Relaxed structures from a DFT study of these cases:
- the reaction BuPO3H2 → O2P(OH)Bu* + H* (by O-H scission; BuPO3H2 = butylphosphonic acid) on amorphous TiO2 with 4.1 OH per nm²
- the reaction OH* + BuPO3H2 → O2P(OH)Bu* + H2O (BuPO3H2 = butylphosphonic acid) on amorphous TiO2 with 4.1 OH per nm²
- butylphosphonic acid adsorbed on amorphous TiO2 with 4.1 OH per nm²

They can include metastable forms and reference structures, such as a clean host or a free molecule. Learned potentials proposed many of the starting structures, and made any amorphous part.

A slab (H6O75Ti36), relaxed in r2SCAN+rVV10 with the first 47 atoms held:
117
Lattice="13 0 0 -6.5 11.2583 0 0 0 35" pbc="T T F"
O 7.145 3.862 6
O -3.152 5.491 6.403
O 4.19 3.112 6.476
O 3.922 0.177 6.751
Ti 8.773 4.061 6.781
O -2.293 8.465 6.923
O 9.6 2.466 7.042
Ti 5.65 3.967 7.07
Ti -2.344 6.75 7.476
Ti 3.905 1.723 7.724
O 5.365 5.664 7.66
Ti -2.189 10.043 7.885
O -0.652 6.258 7.987
Ti 9.406 1.253 8.396
O 8.118 4.448 8.43
O 4.618 8.38 8.356
O 4.009 11.092 8.418
O 5.609 2.754 8.466
O 7.615 0.843 8.588
O 2.293 1.978 8.579
O -0.467 9.516 8.633
O -3.709 9.711 8.83
Ti 5.281 6.845 9.042
O 4.681 0.531 9.054
O -3.212 6.684 9.059
O 7.301 7.459 9.077
O 1.489 4.777 9.332
O 6.505 10.214 9.358
Ti 4.756 9.804 9.48
Ti 6.247 1.338 9.596
Ti 8.244 5.801 9.605
Ti 0.102 5.889 9.558
Ti -5.104 9.102 9.731
O 9.808 2.031 9.946
O 3.756 6.204 9.909
Ti 1.299 1.832 10.098
Ti 0.307 9.35 10.187
O 2.165 9.78 10.227
O -0.526 1.768 10.281
O 6.402 5.481 10.282
O 0.693 7.411 10.531
Ti 2.87 4.807 10.566
O -1.097 5.112 10.661
O 4.293 3.589 10.766
O 5.373 8.192 10.752
O -0.17 11.157 10.923
O 1.778 0.325 10.963
O 6.78 2.569 11.072
Ti 10.988 1.424 11.198
O 8.906 5.04 11.155
O 1.807 3.081 11.344
O -1.389 8.982 11.255
O 4.386 10.726 11.274
Ti 5.808 4.258 11.444
O -4.386 8.757 11.431
Ti -2.451 4.95 11.84
Ti 2.661 10.129 11.958
O 1.959 5.519 12.099
O 8.767 0.725 12.157
O 10.704 3.056 12.151
Ti 1.508 7.296 12.301
Ti -2.823 8.576 12.327
O 4.687 5.586 12.366
Ti 5.07 7.502 12.361
O 3.123 8.133 12.36
O 0.931 9.36 12.428
O -2.438 6.761 12.535
Ti -0.755 10.428 12.613
Ti 2.144 0.083 12.731
Ti 7.454 1.845 12.681
O -2.699 10.621 12.717
O 6.795 6.99 12.991
O 11.906 1.18 13.092
Ti 1.87 3.39 13.215
O 6.343 3.891 13.315
O 6.262 0.737 13.472
O 5.449 8.986 13.456
O 2.154 1.643 13.59
O -5.592 10.341 13.622
O -2.225 4.746 13.8
Ti -1.459 2.998 13.887
O 0.511 6.919 13.868
O -1.191 9.12 13.905
Ti 5.401 10.798 13.92
O 0.256 3.669 13.951
H 0.272 5.987 13.999
Ti 7.322 8.366 14.007
O 3.462 10.487 14.022
O 8.377 2.59 14.137
O -3.782 8.174 14.059
O 3.254 4.028 14.215
Ti 4.782 4.951 14.192
Ti -2.928 6.438 14.435
O 4.383 6.689 14.661
H 7.083 0.371 14.997
O 8.524 5.617 15.008
Ti 7.496 4.155 15.057
Ti -0.439 8.312 15.321
O 10.779 2.396 15.383
O 1.353 8.879 15.43
O 7.829 0.338 15.625
O -1.629 6.864 15.557
Ti 2.686 10.035 15.64
O 5.88 4.654 15.681
O 6.724 8.138 15.694
O 5.774 11.103 15.666
Ti 9.056 1.864 15.808
Ti 5.017 7.563 16.144
H 6.283 10.422 16.131
O 3.958 8.981 16.436
O 8.18 3.207 16.541
O -0.983 9.291 16.739
O 9.806 0.333 16.833
H 10.776 0.315 16.881
H -0.527 10.026 17.158
H 5.375 5.646 17.529
O 5.003 6.535 17.616

A slab (H6O75Ti36), relaxed in r2SCAN+rVV10 with the first 47 atoms held:
117
Lattice="13 0 0 -6.5 11.2583 0 0 0 35" pbc="T T F"
O 7.145 3.862 6
O -3.152 5.491 6.403
O 4.19 3.112 6.476
O 3.922 0.177 6.751
Ti 8.773 4.061 6.781
O -2.293 8.465 6.923
O 9.6 2.466 7.042
Ti 5.65 3.967 7.069
Ti -2.344 6.75 7.475
Ti 3.905 1.723 7.724
O 5.365 5.664 7.66
Ti -2.189 10.043 7.885
O -0.652 6.258 7.987
Ti 9.406 1.253 8.396
O 8.118 4.448 8.43
O 4.618 8.38 8.356
O 4.009 11.092 8.418
O 5.609 2.754 8.466
O 7.615 0.843 8.588
O 2.293 1.978 8.579
O -0.467 9.516 8.633
O -3.709 9.711 8.83
Ti 5.281 6.845 9.042
O 4.681 0.531 9.054
O -3.212 6.684 9.059
O 7.301 7.459 9.077
O 1.489 4.777 9.332
O 6.505 10.214 9.357
Ti 4.756 9.804 9.48
Ti 6.247 1.338 9.596
Ti 8.244 5.801 9.605
Ti 0.101 5.889 9.558
Ti -5.105 9.102 9.731
O 9.809 2.031 9.945
O 3.756 6.204 9.909
Ti 1.299 1.832 10.098
Ti 0.307 9.35 10.187
O 2.165 9.78 10.227
O -0.526 1.768 10.281
O 6.402 5.481 10.282
O 0.693 7.411 10.531
Ti 2.87 4.807 10.566
O -1.097 5.112 10.661
O 4.293 3.589 10.766
O 5.373 8.192 10.752
O -0.17 11.157 10.923
O 1.778 0.325 10.963
O 6.781 2.568 11.073
Ti 10.989 1.425 11.197
O 8.903 5.037 11.155
O 1.808 3.08 11.344
O -1.389 8.983 11.255
O 4.385 10.727 11.275
Ti 5.808 4.257 11.443
O -4.385 8.761 11.432
Ti -2.453 4.95 11.837
Ti 2.66 10.131 11.96
O 10.704 3.055 12.148
O 1.96 5.519 12.1
O 8.763 0.724 12.162
Ti 1.507 7.295 12.299
Ti -2.821 8.579 12.326
O 4.688 5.586 12.365
Ti 5.07 7.502 12.361
O 3.121 8.132 12.36
O 0.928 9.36 12.429
O -2.443 6.763 12.528
Ti -0.752 10.436 12.615
Ti 2.145 0.085 12.729
Ti 7.454 1.851 12.687
O -2.696 10.625 12.716
O 6.796 6.988 12.99
O 11.91 1.182 13.091
Ti 1.871 3.39 13.216
O 6.341 3.89 13.314
O 6.252 0.748 13.469
O 5.451 8.985 13.453
O 2.152 1.643 13.592
O -5.589 10.341 13.619
O -2.224 4.747 13.794
Ti -1.457 3 13.884
O 0.258 3.677 13.949
O 0.496 6.9 13.859
O -1.193 9.128 13.913
Ti 5.402 10.799 13.917
H 0.261 5.965 13.983
Ti 7.324 8.366 14.002
O 3.468 10.485 14.022
O 8.384 2.604 14.134
O -3.781 8.18 14.062
O 3.254 4.029 14.216
Ti 4.783 4.951 14.192
Ti -2.928 6.437 14.428
O 4.384 6.692 14.658
H 7.068 0.372 15.029
O 8.524 5.621 15.013
Ti 7.497 4.16 15.059
Ti -0.407 8.299 15.299
O 10.785 2.405 15.382
O 1.365 8.879 15.401
O -1.637 6.864 15.548
O 7.856 0.347 15.6
Ti 2.688 10.045 15.641
O 5.88 4.663 15.68
O 6.729 8.147 15.693
O 5.779 11.103 15.663
Ti 9.06 1.87 15.808
Ti 5.02 7.569 16.138
H 6.267 10.405 16.123
O 3.965 8.987 16.431
O 8.18 3.212 16.541
O 9.822 0.344 16.826
O -0.941 9.208 16.774
H 10.794 0.323 16.864
H -1.799 9.087 17.189
H 5.374 5.658 17.533
O 5.013 6.552 17.618

A slab (C4H15O77PTi36), relaxed in r2SCAN+rVV10 with the first 47 atoms held:
133
Lattice="13 0 0 -6.5 11.2583 0 0 0 35" pbc="T T F"
O 7.145 3.862 6
O -3.152 5.491 6.403
O 4.19 3.112 6.476
O 3.922 0.177 6.751
Ti 8.773 4.061 6.781
O -2.293 8.465 6.923
O 9.6 2.466 7.042
Ti 5.65 3.967 7.069
Ti -2.344 6.75 7.475
Ti 3.905 1.723 7.724
O 5.365 5.664 7.66
Ti -2.189 10.043 7.885
O -0.652 6.258 7.987
Ti 9.406 1.253 8.396
O 8.118 4.448 8.43
O 4.618 8.38 8.356
O 4.009 11.092 8.418
O 5.609 2.754 8.466
O 7.615 0.843 8.588
O 2.293 1.978 8.579
O -0.467 9.516 8.633
O -3.709 9.711 8.83
Ti 5.281 6.845 9.042
O 4.681 0.531 9.054
O -3.212 6.684 9.059
O 7.301 7.459 9.077
O 1.489 4.777 9.332
O 6.505 10.214 9.357
Ti 4.756 9.804 9.48
Ti 6.247 1.338 9.596
Ti 8.244 5.801 9.605
Ti 0.101 5.889 9.558
Ti -5.105 9.102 9.731
O 9.809 2.031 9.945
O 3.756 6.204 9.909
Ti 1.299 1.832 10.098
Ti 0.307 9.35 10.187
O 2.165 9.78 10.227
O -0.526 1.768 10.281
O 6.402 5.481 10.282
O 0.693 7.411 10.531
Ti 2.87 4.807 10.566
O -1.097 5.112 10.661
O 4.293 3.589 10.766
O 5.373 8.192 10.752
O -0.17 11.157 10.923
O 1.778 0.325 10.963
O 6.786 2.585 11.069
Ti 10.991 1.419 11.198
O 8.889 5.038 11.155
O 1.807 3.082 11.349
O -1.354 8.969 11.345
O 4.382 10.723 11.267
Ti 5.804 4.262 11.441
O -4.449 8.736 11.434
Ti -2.455 4.935 11.821
Ti 2.671 10.144 11.97
O 10.682 3.049 12.147
O 1.972 5.533 12.097
O 8.773 0.722 12.154
O 4.686 5.608 12.328
Ti 1.546 7.313 12.266
O 3.143 8.156 12.332
Ti -2.892 8.558 12.281
Ti 5.096 7.525 12.378
O 0.935 9.342 12.426
O -2.449 6.766 12.486
Ti 2.171 0.075 12.744
Ti 7.457 1.846 12.664
Ti -0.736 10.403 12.666
O -2.689 10.519 12.779
O 6.823 6.993 12.98
O 11.936 1.19 13.069
Ti 1.904 3.375 13.224
O 6.28 3.914 13.344
O 6.228 0.776 13.433
O 5.519 9.015 13.454
O 2.237 1.637 13.596
O -2.114 4.783 13.745
O -5.516 10.348 13.667
O 0.463 6.86 13.81
Ti -1.424 2.987 13.854
H 0.158 5.939 13.872
O 0.302 3.651 13.961
O -3.725 8.187 14.03
Ti 7.356 8.371 13.999
Ti 5.35 10.824 13.966
O 8.351 2.65 14.089
O 3.522 10.567 14.063
O 3.262 4.056 14.239
Ti 4.771 5.001 14.15
O -0.959 9.368 14.257
Ti -2.886 6.43 14.39
O 4.338 6.778 14.518
H 7.097 0.322 14.964
O 8.593 5.573 14.978
Ti 7.459 4.204 15.051
Ti -0.179 8.141 15.25
O 1.591 8.767 15.181
O 10.743 2.495 15.331
O 7.878 0.321 15.545
O -1.599 6.89 15.489
O 12.353 0.025 15.662
O 5.889 4.937 15.657
O 6.816 8.001 15.678
Ti 9.03 1.882 15.753
Ti 2.703 10.01 15.818
Ti 5.064 7.506 16.028
O 4.238 9.046 16.222
H 6.417 10.677 16.158
O 8.078 3.193 16.5
H 10.894 0.5 16.672
O 9.921 0.483 16.762
O -0.155 8.43 17.155
O 4.471 6.657 17.578
H 4.726 5.734 17.69
O 2.019 9.651 17.674
H 2.798 7.055 17.893
O 1.809 7.112 17.961
P 1.096 8.511 18.053
H -1.325 7.637 19.494
C 0.517 8.728 19.725
H 0.061 9.722 19.766
H 0.007 6.665 20.09
C -0.468 7.648 20.173
H 1.401 8.755 20.368
H -2.818 6.788 21.391
C -0.95 7.863 21.603
H -1.41 8.854 21.682
H -1.492 5.803 22.004
C -1.943 6.797 22.044
H -0.087 7.871 22.278
H -2.288 6.967 23.064

A slab (H6O75Ti36), relaxed in r2SCAN+rVV10 with the first 47 atoms held:
117
Lattice="13 0 0 -6.5 11.2583 0 0 0 35" pbc="T T F"
O 7.145 3.862 6
O -3.152 5.491 6.403
O 4.19 3.112 6.476
O 3.922 0.177 6.751
Ti 8.773 4.061 6.781
O -2.293 8.465 6.923
O 9.6 2.466 7.042
Ti 5.65 3.967 7.07
Ti -2.344 6.75 7.476
Ti 3.905 1.723 7.724
O 5.365 5.664 7.66
Ti -2.189 10.043 7.885
O -0.652 6.258 7.987
Ti 9.406 1.253 8.396
O 8.118 4.448 8.43
O 4.618 8.38 8.356
O 4.009 11.092 8.418
O 5.609 2.754 8.466
O 7.615 0.843 8.588
O 2.293 1.978 8.579
O -0.467 9.516 8.633
O -3.709 9.711 8.83
Ti 5.281 6.845 9.042
O 4.681 0.531 9.054
O -3.212 6.684 9.059
O 7.301 7.459 9.077
O 1.489 4.777 9.332
O 6.505 10.214 9.358
Ti 4.756 9.804 9.48
Ti 6.247 1.338 9.596
Ti 8.244 5.801 9.605
Ti 0.102 5.889 9.558
Ti -5.104 9.102 9.731
O 9.808 2.031 9.946
O 3.756 6.204 9.909
Ti 1.299 1.832 10.098
Ti 0.307 9.35 10.187
O 2.165 9.78 10.227
O -0.526 1.768 10.281
O 6.402 5.481 10.282
O 0.693 7.411 10.531
Ti 2.87 4.807 10.566
O -1.097 5.112 10.661
O 4.293 3.589 10.766
O 5.373 8.192 10.752
O -0.17 11.157 10.923
O 1.778 0.325 10.963
O 6.782 2.57 11.073
Ti 10.989 1.424 11.196
O 8.903 5.041 11.156
O 1.807 3.081 11.344
O -1.385 8.983 11.269
O 4.386 10.725 11.274
Ti 5.808 4.258 11.444
O -4.394 8.749 11.433
Ti -2.453 4.949 11.837
Ti 2.661 10.132 11.959
O 10.704 3.055 12.147
O 1.959 5.52 12.099
O 8.766 0.723 12.162
Ti 1.509 7.298 12.298
Ti -2.833 8.577 12.324
O 4.686 5.589 12.365
Ti 5.073 7.502 12.361
O 3.124 8.131 12.36
O 0.931 9.356 12.428
O -2.438 6.765 12.528
Ti -0.753 10.43 12.621
Ti 2.149 0.09 12.731
Ti 7.455 1.849 12.684
O -2.7 10.613 12.716
O 6.798 6.987 12.993
O 11.913 1.183 13.089
Ti 1.874 3.394 13.216
O 6.338 3.895 13.316
O 6.249 0.752 13.464
O 5.46 8.988 13.451
O 2.164 1.648 13.592
O -5.584 10.344 13.621
O -2.22 4.747 13.791
Ti -1.456 2.999 13.882
O 0.26 3.674 13.949
O 0.499 6.903 13.863
Ti 5.408 10.801 13.918
H 0.252 5.971 13.978
Ti 7.328 8.368 14.001
O -1.171 9.159 13.953
O 3.477 10.485 14.022
O 8.381 2.607 14.132
O -3.773 8.183 14.06
O 3.253 4.037 14.219
Ti 4.783 4.956 14.193
Ti -2.923 6.437 14.427
O 4.388 6.699 14.659
H 7.073 0.368 15.02
O 8.528 5.622 15.013
Ti 7.497 4.163 15.057
Ti -0.388 8.288 15.313
O 10.784 2.405 15.38
O 1.384 8.872 15.406
O -1.629 6.853 15.543
O 7.86 0.343 15.592
Ti 2.699 10.045 15.642
O 5.881 4.67 15.681
O 6.739 8.147 15.693
O 5.784 11.11 15.663
Ti 9.058 1.87 15.804
Ti 5.03 7.571 16.14
H 6.279 10.418 16.128
O 3.981 8.994 16.433
O 8.176 3.211 16.538
O 9.821 0.347 16.828
O -0.918 9.133 16.826
H 10.792 0.33 16.873
H -1.742 8.931 17.278
H 5.38 5.661 17.537
O 5.023 6.556 17.622

A slab (C4H15O77PTi36), relaxed in r2SCAN+rVV10 with the first 47 atoms held:
133
Lattice="13 0 0 -6.5 11.2583 0 0 0 35" pbc="T T F"
O 7.145 3.862 6
O -3.152 5.491 6.403
O 4.19 3.112 6.476
O 3.922 0.177 6.751
Ti 8.773 4.061 6.781
O -2.293 8.465 6.923
O 9.6 2.466 7.042
Ti 5.65 3.967 7.07
Ti -2.344 6.75 7.476
Ti 3.905 1.723 7.724
O 5.365 5.664 7.66
Ti -2.189 10.043 7.885
O -0.652 6.258 7.987
Ti 9.406 1.253 8.396
O 8.118 4.448 8.43
O 4.618 8.38 8.356
O 4.009 11.092 8.418
O 5.609 2.754 8.466
O 7.615 0.843 8.588
O 2.293 1.978 8.579
O -0.467 9.516 8.633
O -3.709 9.711 8.83
Ti 5.281 6.845 9.042
O 4.681 0.531 9.054
O -3.212 6.684 9.059
O 7.301 7.459 9.077
O 1.489 4.777 9.332
O 6.505 10.214 9.358
Ti 4.756 9.804 9.48
Ti 6.247 1.338 9.596
Ti 8.244 5.801 9.605
Ti 0.102 5.889 9.558
Ti -5.104 9.102 9.731
O 9.808 2.031 9.946
O 3.756 6.204 9.909
Ti 1.299 1.832 10.098
Ti 0.307 9.35 10.187
O 2.165 9.78 10.227
O -0.526 1.768 10.281
O 6.402 5.481 10.282
O 0.693 7.411 10.531
Ti 2.87 4.807 10.566
O -1.097 5.112 10.661
O 4.293 3.589 10.766
O 5.373 8.192 10.752
O -0.17 11.157 10.923
O 1.778 0.325 10.963
O 6.779 2.584 11.105
Ti 10.987 1.433 11.198
O 8.907 5.047 11.157
O 1.805 3.082 11.344
O 4.399 10.737 11.259
Ti 5.8 4.259 11.442
O -4.44 8.743 11.433
O -1.369 8.965 11.363
Ti -2.447 4.958 11.844
Ti 2.682 10.13 11.942
O 1.975 5.519 12.099
O 8.803 0.729 12.165
O 10.7 3.06 12.165
O 4.66 5.618 12.302
Ti 1.536 7.308 12.252
O 3.153 8.166 12.299
Ti -2.899 8.559 12.317
Ti 5.066 7.534 12.367
O 0.967 9.321 12.418
O -2.456 6.766 12.533
Ti 2.175 0.054 12.743
Ti 7.45 1.792 12.674
Ti -0.719 10.291 12.767
O -2.708 10.496 12.844
O 6.776 6.957 13.044
O 11.961 1.204 13.095
Ti 1.883 3.37 13.214
O 6.209 3.946 13.38
O 5.52 9.021 13.432
O 6.26 0.709 13.476
O 2.228 1.629 13.575
O 0.416 6.884 13.721
O -5.538 10.344 13.691
O -2.158 4.776 13.794
Ti -1.454 3.021 13.891
Ti 5.484 10.836 13.92
O 0.289 3.635 13.983
H 0.426 5.947 13.978
O 3.547 10.536 13.972
O 8.293 2.684 14.11
Ti 4.721 5.031 14.116
O -3.795 8.17 14.068
Ti 7.284 8.309 14.088
O 3.239 4.054 14.229
O -0.914 9.197 14.205
Ti -2.895 6.454 14.439
O 4.231 6.855 14.429
H 7.095 0.369 14.965
O 8.55 5.6 14.997
Ti 7.381 4.277 15.06
O 1.526 9.001 15.29
O 10.712 2.478 15.37
Ti -0.07 8.025 15.433
O 7.881 0.392 15.547
O 5.817 5.093 15.636
O -1.669 6.916 15.587
Ti 2.801 10.157 15.595
O 6.597 7.952 15.728
O 5.76 11.147 15.688
Ti 8.967 1.97 15.776
Ti 4.813 7.412 16.025
H 1.609 1.166 16.232
O 1.17 6.512 16.193
H 6.064 10.39 16.211
O 4.088 9 16.318
H 1.513 3.724 16.444
O 8.002 3.27 16.516
O 9.812 0.463 16.82
H 10.781 0.522 16.847
H 3.223 1.161 16.94
H 3.136 3.693 17.104
C 2.156 1.144 17.176
O 3.589 6.425 17.154
O -0.358 8.683 17.172
C 2.077 3.658 17.379
P 2.063 6.413 17.417
H -1.202 8.416 17.552
H 1.94 0.193 17.668
C 1.774 2.327 18.057
H 0.932 8.102 18.078
H 0.706 2.281 18.3
C 1.742 4.867 18.256
O 1.742 7.605 18.393
H 0.683 4.868 18.534
H 2.311 2.273 19.01
H 2.326 4.861 19.181
